Relaxed crystal structures

LiOsO3 (R-3c), relaxed in r2SCAN:
{"group": "R-3c", "cell": {"a": 5.1, "c": 13.146}, "sites": [["Os", "6b", 0, 0, 0], ["Li", "6a", 0, 0, 0.25], ["O", "18e", 0.3745, 0, 0.25]]}

HgTiO3 (R-3c), relaxed in r2SCAN:
{"group": "R-3c", "cell": {"a": 5.385, "c": 13.641}, "sites": [["Ti", "6b", 0, 0, 0], ["Hg", "6a", 0, 0, 0.25], ["O", "18e", 0.4166, 0, 0.25]]}

LaCuO3 (R-3c), relaxed in r2SCAN:
{"group": "R-3c", "cell": {"a": 5.495, "c": 13.176}, "sites": [["Cu", "6b", 0, 0, 0], ["La", "6a", 0, 0, 0.25], ["O", "18e", 0.4471, 0, 0.25]]}

AgOsO3 (R-3c), relaxed in r2SCAN:
{"group": "R-3c", "cell": {"a": 5.409, "c": 13.364}, "sites": [["Os", "6b", 0, 0, 0], ["Ag", "6a", 0, 0, 0.25], ["O", "18e", 0.4284, 0, 0.25]]}

NaOsO3 (R-3c), relaxed in r2SCAN:
{"group": "R-3c", "cell": {"a": 5.376, "c": 13.072}, "sites": [["Os", "6b", 0, 0, 0], ["Na", "6a", 0, 0, 0.25], ["O", "18e", 0.4254, 0, 0.25]]}

NaReO3 (R-3c), relaxed in r2SCAN:
{"group": "R-3c", "cell": {"a": 5.41, "c": 13.269}, "sites": [["Re", "6b", 0, 0, 0], ["Na", "6a", 0, 0, 0.25], ["O", "18e", 0.4644, 0, 0.25]]}

CaMnO3 (R-3c), relaxed in r2SCAN:
{"group": "R-3c", "cell": {"a": 5.287, "c": 12.703}, "sites": [["Mn", "6b", 0, 0, 0], ["Ca", "6a", 0, 0, 0.25], ["O", "18e", 0.4378, 0, 0.25]]}

HgMnO3 (R-3c), relaxed in r2SCAN:
{"group": "R-3c", "cell": {"a": 5.298, "c": 13.051}, "sites": [["Mn", "6b", 0, 0, 0], ["Hg", "6a", 0, 0, 0.25], ["O", "18e", 0.4217, 0, 0.25]]}

SrIrO3 (R-3c), relaxed in r2SCAN:
{"group": "R-3c", "cell": {"a": 5.671, "c": 13.228}, "sites": [["Ir", "6b", 0, 0, 0], ["Sr", "6a", 0, 0, 0.25], ["O", "18e", 0.4271, 0, 0.25]]}

Pt3CuB (R-3c), relaxed in r2SCAN:
{"group": "R-3c", "cell": {"a": 6.341, "c": 11.675}, "sites": [["B", "6b", 0, 0, 0], ["Cu", "6a", 0, 0, 0.25], ["Pt", "18e", 0.402, 0, 0.25]]}

NaReO3 (P21/c), relaxed in r2SCAN:
{"group": "P2_1/c", "cell": {"a": 5.496, "b": 7.345, "c": 5.601, "beta": 104.51}, "sites": [["Na", "4e", 0.0135, 0.2393, 0.3848], ["Re", "4e", 0.4989, 0.5003, 0.7265], ["O", "4e", 0.2239, 0.5532, 0.4306], ["O", "4e", 0.2685, 0.5458, 0.9435], ["O", "4e", 0.4075, 0.2499, 0.2275]]}

NaReO3 (P-1), relaxed in r2SCAN:
{"group": "P-1", "cell": {"a": 5.227, "b": 5.326, "c": 5.941, "alpha": 92.75, "beta": 114.8, "gamma": 117.99}, "sites": [["Na", "2i", 0.2175, 0.352, 0.0835], ["Re", "2i", 0.1821, 0.8302, 0.5196], ["O", "2i", 0.0066, 0.9546, 0.6977], ["O", "2i", 0.2542, 0.5704, 0.7098], ["O", "2i", 0.3439, 0.8156, 0.2856]]}
